Relaxed structures: Fd-3m Ge(110) on I4/mmm Ba2SnO4(001)

3 cells of Ge(110) on 4 of Ba2SnO4(001), with [001] along [1-10]; the film is strained by +3.6% and −2.4% in the plane and −0.6% along its normal. The learned potential PET-MAD placed the film on the substrate, for up to three pairs of terminations. DFT then relaxed up to 6 Å on each side of the interface, with the rest of the substrate held and the rest of the film rigid, and the same atoms of each slab alone.

The interface (Ba24Ge66H6O48Sn12), relaxed in r2SCAN+rVV10:
156
Lattice="4.1438 4.1438 0 -8.2876 8.2876 0 0 0 56" pbc="T T F"
O -0.004 0.003 7.272
O -4.148 4.147 7.272
O -0.004 4.147 7.272
O -4.148 8.291 7.272
Ba -2.071 2.072 7.37
Ba 2.072 2.072 7.37
Ba -6.215 6.216 7.37
Ba -2.071 6.216 7.37
O -0.002 2.074 9.315
O -2.075 4.144 9.314
Sn -0.004 4.145 9.312
O 2.069 4.144 9.314
Sn 4.14 4.145 9.312
O -4.146 6.217 9.315
O -0.002 6.217 9.315
O -6.219 8.288 9.314
Sn -4.147 8.289 9.312
O -2.075 8.288 9.314
Sn -0.004 8.289 9.312
O -4.146 10.361 9.315
Ba 2.067 2.071 11.257
Ba -2.076 6.215 11.257
Ba 2.067 6.215 11.257
Ba -2.076 10.359 11.257
O -0.001 0.005 11.38
O -4.145 4.149 11.38
O -0.001 4.149 11.38
O -4.145 8.293 11.38
O -2.072 2.072 13.877
O 2.072 2.072 13.877
O -6.216 6.216 13.877
O -2.072 6.216 13.877
Ba 0 0 14.002
Ba -4.144 4.144 14.002
Ba 0 4.144 14.002
Ba -4.144 8.288 14.002
Sn -2.072 2.072 15.948
O 0 2.072 15.948
Sn 2.072 2.072 15.948
O -2.072 4.144 15.948
O 2.072 4.144 15.948
Sn -6.216 6.216 15.948
O -4.144 6.216 15.948
Sn -2.072 6.216 15.948
O 0 6.216 15.948
O -6.216 8.288 15.948
O -2.072 8.288 15.948
O -4.144 10.36 15.948
Ba 0 0 17.894
Ba -4.144 4.144 17.894
Ba 0 4.144 17.894
Ba -4.144 8.288 17.894
O -2.072 2.072 18.019
O 2.072 2.072 18.019
O -6.216 6.216 18.019
O -2.072 6.216 18.019
O 0.05 4.113 20.486
O -4.113 8.237 20.486
O -0.027 0.035 20.556
O -0.035 8.312 20.556
Ba -2.06 2.066 20.658
Ba 2.066 2.076 20.653
Ba -2.078 6.22 20.653
Ba -2.068 10.346 20.658
O -2.034 4.147 22.53
Sn 0.01 4.153 22.546
Sn -4.155 8.276 22.545
O -4.149 10.32 22.529
O -0.004 6.191 22.567
Sn -8.283 8.282 22.611
O -6.193 8.29 22.565
Sn 0.004 8.281 22.611
O 0.016 2.102 22.664
O 2.048 4.165 22.654
O -4.167 6.239 22.652
O -2.104 8.27 22.663
Ba -2.025 2.15 24.631
O -4.024 4.106 24.59
Ba -2.082 6.182 24.592
Ba -2.152 10.309 24.63
Ba -6.184 10.367 24.592
O -4.106 12.31 24.59
O -0.117 4.202 24.736
O -4.203 8.404 24.735
Ge 0.324 4.335 26.616
Ge -4.34 7.96 26.614
Ge 0.215 1.942 27.387
Ge -1.947 8.068 27.387
Ge -1.288 5.705 28.029
Ge -5.711 9.569 28.028
Ge -0.976 1.54 29.46
Ge -3.225 4.651 29.529
Ge 0.737 6.294 29.524
Ge -6.302 7.545 29.525
Ge -1.547 9.259 29.461
Ge -4.658 11.506 29.529
Ge 0.171 2.733 31.468
Ge -2.739 8.111 31.468
Ge -0.055 5.221 31.593
Ge -2.439 5.65 31.612
Ge -5.228 8.335 31.593
Ge -5.657 10.719 31.612
Ge -0.758 1.795 33.552
Ge -3.52 4.558 33.552
Ge 0.961 6.275 33.552
Ge -6.283 7.321 33.552
Ge -1.802 9.038 33.552
Ge -4.564 11.8 33.552
Ge 0.27 2.822 35.54
Ge -0.067 5.249 35.54
Ge -2.492 5.585 35.54
Ge -2.83 8.011 35.54
Ge -5.255 8.347 35.54
Ge -5.592 10.774 35.54
Ge -0.758 1.795 37.528
Ge -3.52 4.558 37.528
Ge 0.961 6.275 37.528
Ge -6.283 7.321 37.528
Ge -1.802 9.038 37.528
Ge -4.564 11.8 37.528
Ge 0.27 2.822 39.515
Ge -0.067 5.249 39.516
Ge -2.492 5.585 39.515
Ge -2.83 8.011 39.516
Ge -5.255 8.347 39.515
Ge -5.592 10.774 39.516
Ge -0.758 1.795 41.503
Ge -3.52 4.558 41.503
Ge 0.961 6.275 41.503
Ge -6.283 7.321 41.503
Ge -1.802 9.038 41.503
Ge -4.564 11.8 41.503
Ge 0.273 2.819 43.489
Ge -0.062 5.246 43.489
Ge -2.489 5.581 43.489
Ge -2.824 8.009 43.489
Ge -5.252 8.344 43.489
Ge -5.587 10.771 43.489
Ge -0.755 1.788 45.473
Ge -3.517 4.551 45.473
Ge 0.968 6.272 45.475
Ge -6.28 7.313 45.473
Ge -1.795 9.034 45.475
Ge -4.558 11.797 45.475
Ge 0.295 2.834 47.413
Ge -0.08 5.224 47.415
Ge -2.468 5.597 47.413
Ge -2.842 7.986 47.415
Ge -5.23 8.36 47.413
Ge -5.605 10.749 47.415
H -0.317 2.226 48.688
H -3.08 4.989 48.688
H 0.529 5.832 48.692
H -5.843 7.751 48.688
H -2.234 8.595 48.692
H -4.996 11.357 48.692

The strained slab of Fd-3m Ge(110) alone (Ge66H6), relaxed in r2SCAN+rVV10:
72
Lattice="4.1438 4.1438 0 -8.2876 8.2876 0 0 0 34.56" pbc="T T F"
Ge 0.142 2.671 6.635
Ge -2.621 5.433 6.635
Ge -5.383 8.196 6.635
Ge -0.357 4.935 7.4
Ge -3.119 7.697 7.4
Ge -5.882 10.46 7.4
Ge -0.73 1.8 8.839
Ge -3.492 4.562 8.839
Ge -6.255 7.324 8.839
Ge 0.997 6.289 8.873
Ge -1.765 9.051 8.872
Ge -4.528 11.814 8.873
Ge 0.269 2.799 10.854
Ge -0.068 5.225 10.866
Ge -2.494 5.561 10.854
Ge -2.83 7.987 10.866
Ge -5.256 8.324 10.854
Ge -5.593 10.75 10.866
Ge -0.749 1.781 12.852
Ge -3.512 4.544 12.852
Ge 0.969 6.261 12.852
Ge -6.274 7.306 12.852
Ge -1.793 9.024 12.852
Ge -4.556 11.786 12.852
Ge 0.279 2.808 14.84
Ge -0.059 5.235 14.84
Ge -2.484 5.571 14.84
Ge -2.821 7.997 14.84
Ge -5.246 8.333 14.84
Ge -5.584 10.76 14.84
Ge -0.749 1.781 16.828
Ge -3.512 4.544 16.828
Ge 0.969 6.261 16.828
Ge -6.274 7.306 16.828
Ge -1.793 9.024 16.828
Ge -4.556 11.786 16.828
Ge 0.279 2.808 18.816
Ge -0.059 5.235 18.816
Ge -2.484 5.571 18.816
Ge -2.821 7.997 18.816
Ge -5.246 8.333 18.816
Ge -5.584 10.76 18.816
Ge -0.749 1.781 20.804
Ge -3.512 4.544 20.804
Ge 0.969 6.261 20.803
Ge -6.274 7.306 20.804
Ge -1.793 9.024 20.803
Ge -4.556 11.786 20.803
Ge 0.282 2.805 22.789
Ge -0.053 5.232 22.789
Ge -2.481 5.567 22.789
Ge -2.816 7.995 22.789
Ge -5.243 8.33 22.789
Ge -5.578 10.758 22.789
Ge -0.746 1.774 24.773
Ge -3.509 4.537 24.773
Ge 0.976 6.258 24.775
Ge -6.271 7.299 24.773
Ge -1.786 9.02 24.775
Ge -4.549 11.783 24.775
Ge 0.303 2.82 26.713
Ge -0.071 5.21 26.715
Ge -2.459 5.583 26.713
Ge -2.833 7.972 26.715
Ge -5.222 8.345 26.713
Ge -5.596 10.735 26.715
H -0.309 2.212 27.988
H -3.071 4.975 27.988
H 0.537 5.818 27.992
H -5.834 7.737 27.988
H -2.225 8.581 27.992
H -4.987 11.343 27.992
